Relaxed structures from a DFT study of the reaction InCH3(g) → InCH3* (adsorption of a growth species) on H-covered AlN(000-1); H on three top atoms in four

They can include metastable forms, forms that only their symmetry keeps from distorting, and reference structures, such as a clean host or a free molecule. Many lattices were held, and may come from another functional. Learned potentials proposed many of the starting structures, and made any amorphous part.

A slab (48 Al, 1 C, 30 H, 1 In and 51 N atoms), relaxed in r2SCAN+rVV10 with the first 45 atoms held:
131
Lattice="10.7519 0 0 -5.3759 9.3114 0 0 0 30" pbc="T T F"
H 0.842 0.057 6
H 2.317 0.795 6
H 7.594 2.252 6
H 6.218 3.161 6
H 7.692 3.899 6
H 2.218 5.356 6
H 0.842 6.265 6
H 2.317 7.003 6
H -3.158 8.459 6
N 1.792 0 6.337
N 7.168 3.104 6.337
N 1.792 6.208 6.337
H 7.168 0 6.707
H -0.896 1.552 6.707
H 4.48 1.552 6.707
H 1.792 3.104 6.707
H -0.896 4.656 6.707
H 4.48 4.656 6.707
H -3.584 6.208 6.707
H -0.896 7.76 6.707
H 4.48 7.76 6.707
Al 1.792 0 8.287
Al 7.168 0 8.287
Al -0.896 1.552 8.287
Al 4.48 1.552 8.287
Al 1.792 3.104 8.287
Al 7.168 3.104 8.287
Al -0.896 4.656 8.287
Al 4.48 4.656 8.287
Al -3.584 6.208 8.287
Al 1.792 6.208 8.287
Al -0.896 7.76 8.287
Al 4.48 7.76 8.287
N 3.584 0 8.875
N 8.96 0 8.875
N 0.896 1.552 8.875
N 6.272 1.552 8.875
N -1.792 3.104 8.875
N 3.584 3.104 8.875
N 0.896 4.656 8.875
N 6.272 4.656 8.875
N -1.792 6.208 8.875
N 3.584 6.208 8.875
N -4.48 7.76 8.875
N 0.896 7.76 8.875
Al 8.96 -0.001 10.747
Al 3.584 3.104 10.748
Al -1.791 6.208 10.747
Al 3.578 0 10.763
Al 0.899 1.546 10.763
Al 6.275 1.557 10.763
Al 8.954 3.103 10.763
Al 0.898 4.659 10.758
Al 6.275 4.651 10.764
Al 3.581 6.207 10.759
Al -4.477 7.765 10.763
Al 0.898 7.756 10.759
N 1.792 0 11.394
N 4.48 1.552 11.367
N 9.856 1.55 11.369
N 1.792 3.105 11.37
N 7.169 3.104 11.393
N -0.894 4.656 11.37
N 4.479 4.657 11.371
N -3.582 6.208 11.368
N 1.793 6.207 11.383
N -0.894 7.759 11.37
N 4.479 7.758 11.371
N 1.793 9.31 11.37
Al 7.161 0 13.246
Al 4.486 1.541 13.243
Al -0.89 1.561 13.246
Al 1.785 3.103 13.245
Al -0.892 4.649 13.245
Al 4.485 4.662 13.247
Al 7.157 6.207 13.244
Al -0.892 7.767 13.247
Al 4.484 7.752 13.247
Al 1.792 0 13.295
Al 7.169 3.104 13.292
Al 1.794 6.208 13.267
N 8.962 0 13.878
N 6.264 1.535 13.87
N 0.888 1.569 13.873
N -1.771 3.105 13.871
N 3.584 3.101 13.87
N 0.894 4.652 13.879
N 6.263 4.671 13.868
N -1.793 6.206 13.873
N 3.589 6.208 13.88
N 6.261 7.743 13.873
N 0.896 7.762 13.873
N -1.774 9.31 13.872
Al 8.962 0.004 15.74
Al 3.59 3.098 15.731
Al -1.798 6.21 15.734
Al 0.929 1.494 15.766
Al 6.304 1.609 15.764
Al 8.895 3.103 15.764
Al 6.306 4.597 15.762
Al 0.923 4.694 15.758
Al 3.542 6.198 15.764
Al 0.914 7.721 15.754
Al -4.446 7.814 15.767
Al -1.857 9.31 15.768
N 1.79 -0.001 16.295
N 4.482 1.548 16.331
N -0.893 1.555 16.334
N 1.794 3.106 16.33
N 7.17 3.103 16.292
N -0.892 4.658 16.333
N 4.484 4.651 16.315
N 7.164 6.205 16.331
N -0.898 7.758 16.318
N 4.476 7.755 16.34
N 1.792 9.309 16.324
N 1.793 6.207 16.356
H 4.47 4.632 17.339
H -0.857 7.742 17.345
H 9.851 1.546 17.358
H 4.48 1.561 17.356
H 1.82 3.101 17.354
H -0.922 4.672 17.358
H -3.572 6.204 17.355
H 4.495 7.77 17.364
H 1.768 9.299 17.35
In 1.563 6.498 18.735
H 3.181 4.069 18.871
H 4.205 5.489 19.179
C 3.208 5.056 19.352
H 3.128 4.89 20.432

A slab (48 Al, 1 C, 30 H, 1 In and 51 N atoms), relaxed in r2SCAN+rVV10 with the first 45 atoms held:
131
Lattice="10.7519 0 0 -5.3759 9.3114 0 0 0 30" pbc="T T F"
H 0.842 0.057 6
H 2.317 0.795 6
H 7.594 2.252 6
H 6.218 3.161 6
H 7.692 3.899 6
H 2.218 5.356 6
H 0.842 6.265 6
H 2.317 7.003 6
H -3.158 8.459 6
N 1.792 0 6.337
N 7.168 3.104 6.337
N 1.792 6.208 6.337
H 7.168 0 6.707
H -0.896 1.552 6.707
H 4.48 1.552 6.707
H 1.792 3.104 6.707
H -0.896 4.656 6.707
H 4.48 4.656 6.707
H -3.584 6.208 6.707
H -0.896 7.76 6.707
H 4.48 7.76 6.707
Al 1.792 0 8.287
Al 7.168 0 8.287
Al -0.896 1.552 8.287
Al 4.48 1.552 8.287
Al 1.792 3.104 8.287
Al 7.168 3.104 8.287
Al -0.896 4.656 8.287
Al 4.48 4.656 8.287
Al -3.584 6.208 8.287
Al 1.792 6.208 8.287
Al -0.896 7.76 8.287
Al 4.48 7.76 8.287
N 3.584 0 8.875
N 8.96 0 8.875
N 0.896 1.552 8.875
N 6.272 1.552 8.875
N -1.792 3.104 8.875
N 3.584 3.104 8.875
N 0.896 4.656 8.875
N 6.272 4.656 8.875
N -1.792 6.208 8.875
N 3.584 6.208 8.875
N -4.48 7.76 8.875
N 0.896 7.76 8.875
Al 8.96 -0.001 10.748
Al 3.584 3.103 10.747
Al -1.791 6.207 10.747
Al 3.578 0 10.763
Al 0.899 1.546 10.764
Al 6.275 1.557 10.764
Al 8.954 3.103 10.763
Al 0.898 4.658 10.76
Al 6.276 4.65 10.763
Al 3.581 6.207 10.759
Al -4.476 7.764 10.763
Al 0.898 7.756 10.759
N 1.793 -0.001 11.394
N -0.896 1.551 11.368
N 4.479 1.552 11.368
N 1.793 3.105 11.371
N 7.168 3.104 11.393
N -0.894 4.657 11.37
N 4.479 4.656 11.37
N -3.582 6.207 11.369
N 1.793 6.208 11.383
N -0.894 7.758 11.37
N 4.479 7.758 11.37
N 1.792 9.309 11.37
Al 7.161 0 13.247
Al 4.487 1.542 13.244
Al -0.889 1.561 13.245
Al 1.785 3.102 13.247
Al -0.892 4.648 13.247
Al 4.485 4.661 13.245
Al 7.158 6.208 13.245
Al -0.891 7.765 13.246
Al 4.485 7.753 13.245
Al 1.793 -0.001 13.295
Al 7.169 3.104 13.293
Al 1.792 6.207 13.267
N 8.962 0 13.871
N 6.264 1.535 13.868
N 0.889 1.567 13.873
N -1.773 3.104 13.871
N 3.587 3.103 13.873
N 0.895 4.652 13.873
N 6.261 4.672 13.871
N -1.792 6.208 13.878
N 3.589 6.206 13.878
N 6.262 7.743 13.872
N 0.894 7.762 13.879
N -1.771 9.309 13.872
Al 8.963 0.006 15.732
Al 3.586 3.095 15.735
Al -1.796 6.205 15.739
Al 3.521 0 15.764
Al 0.931 1.493 15.77
Al 6.307 1.608 15.763
Al 8.895 3.101 15.766
Al 6.307 4.598 15.764
Al 0.921 4.687 15.755
Al 3.539 6.21 15.757
Al 0.927 7.725 15.762
Al -4.446 7.816 15.766
N 7.171 0.002 16.316
N 4.485 1.547 16.331
N -0.893 1.553 16.333
N 1.795 3.101 16.319
N 7.168 3.104 16.292
N -0.893 4.655 16.325
N 4.477 4.657 16.333
N 7.165 6.207 16.334
N -0.889 7.756 16.338
N 4.479 7.758 16.329
N -3.58 9.308 16.296
N 1.793 6.206 16.354
H 1.788 3.145 17.346
H 1.819 9.31 17.34
H 9.849 1.544 17.357
H 4.478 1.56 17.355
H -0.871 4.643 17.351
H 4.482 4.625 17.358
H -3.575 6.204 17.358
H -0.912 7.765 17.363
H 4.468 7.781 17.353
In 1.666 5.871 18.733
H 3.025 8.47 18.847
H 1.301 8.661 19.226
C 2.172 8 19.353
H 2.396 7.995 20.425

A slab (48 Al, 1 C, 30 H, 1 In and 51 N atoms), relaxed in r2SCAN+rVV10 with the first 45 atoms held:
131
Lattice="10.7519 0 0 -5.3759 9.3114 0 0 0 30" pbc="T T F"
H 0.842 0.057 6
H 2.317 0.795 6
H 7.594 2.252 6
H 6.218 3.161 6
H 7.692 3.899 6
H 2.218 5.356 6
H 0.842 6.265 6
H 2.317 7.003 6
H -3.158 8.459 6
N 1.792 0 6.337
N 7.168 3.104 6.337
N 1.792 6.208 6.337
H 7.168 0 6.707
H -0.896 1.552 6.707
H 4.48 1.552 6.707
H 1.792 3.104 6.707
H -0.896 4.656 6.707
H 4.48 4.656 6.707
H -3.584 6.208 6.707
H -0.896 7.76 6.707
H 4.48 7.76 6.707
Al 1.792 0 8.287
Al 7.168 0 8.287
Al -0.896 1.552 8.287
Al 4.48 1.552 8.287
Al 1.792 3.104 8.287
Al 7.168 3.104 8.287
Al -0.896 4.656 8.287
Al 4.48 4.656 8.287
Al -3.584 6.208 8.287
Al 1.792 6.208 8.287
Al -0.896 7.76 8.287
Al 4.48 7.76 8.287
N 3.584 0 8.875
N 8.96 0 8.875
N 0.896 1.552 8.875
N 6.272 1.552 8.875
N -1.792 3.104 8.875
N 3.584 3.104 8.875
N 0.896 4.656 8.875
N 6.272 4.656 8.875
N -1.792 6.208 8.875
N 3.584 6.208 8.875
N -4.48 7.76 8.875
N 0.896 7.76 8.875
Al 8.96 0 10.748
Al 3.584 3.104 10.747
Al -1.792 6.208 10.747
Al 3.579 0 10.762
Al 0.899 1.548 10.762
Al 6.275 1.557 10.761
Al 8.955 3.104 10.762
Al 0.899 4.661 10.762
Al 6.275 4.651 10.762
Al 3.579 6.207 10.762
Al -4.477 7.764 10.762
Al 0.899 7.754 10.762
N 1.792 0 11.391
N 7.167 0 11.368
N -0.895 1.552 11.368
N 4.48 1.552 11.369
N 1.793 3.104 11.37
N 7.168 3.104 11.391
N -0.896 4.656 11.37
N 4.48 4.655 11.37
N -3.583 6.208 11.37
N 1.792 6.208 11.391
N -0.896 7.759 11.369
N 4.481 7.759 11.369
Al 7.157 0 13.243
Al 4.486 1.543 13.245
Al -0.89 1.562 13.244
Al 1.782 3.104 13.245
Al -0.89 4.647 13.246
Al 4.486 4.665 13.245
Al 7.158 6.208 13.245
Al 4.486 7.75 13.244
Al -0.89 7.769 13.245
Al 1.792 0 13.287
Al 7.169 3.104 13.287
Al 1.793 6.207 13.288
N 3.6 0 13.874
N 8.96 0 13.863
N 6.264 1.539 13.873
N 0.889 1.565 13.874
N -1.777 3.104 13.875
N 3.585 3.104 13.874
N 0.889 4.643 13.876
N 6.265 4.669 13.875
N -1.791 6.208 13.873
N 3.599 6.207 13.875
N 6.266 7.747 13.874
N 0.888 7.772 13.874
Al 8.961 0 15.719
Al 3.584 3.104 15.73
Al -1.791 6.207 15.73
Al 3.518 0 15.764
Al 0.929 1.493 15.766
Al 6.307 1.609 15.764
Al 8.894 3.102 15.767
Al 6.306 4.598 15.766
Al 0.93 4.714 15.767
Al 3.519 6.209 15.767
Al 0.931 7.703 15.764
Al -4.447 7.818 15.766
N 1.794 0 16.315
N 7.168 0 16.319
N -0.895 1.551 16.321
N 4.481 1.551 16.331
N 1.792 3.104 16.332
N 7.168 3.103 16.316
N -0.895 4.655 16.332
N 4.481 4.656 16.333
N -3.584 6.208 16.332
N 1.793 6.208 16.316
N -0.895 7.76 16.331
N 4.481 7.759 16.321
H 7.224 0.001 17.342
H 9.829 1.5 17.345
H 4.454 7.81 17.344
H 4.475 1.564 17.355
H 1.807 3.103 17.356
H 4.473 4.643 17.356
H -0.903 4.667 17.356
H -3.569 6.209 17.356
H -0.901 7.747 17.355
In 3.532 9.213 20.048
C 3.405 9.097 22.267
H 7.877 0.281 22.639
H 3.379 8.056 22.609
H 9.644 0.269 22.737
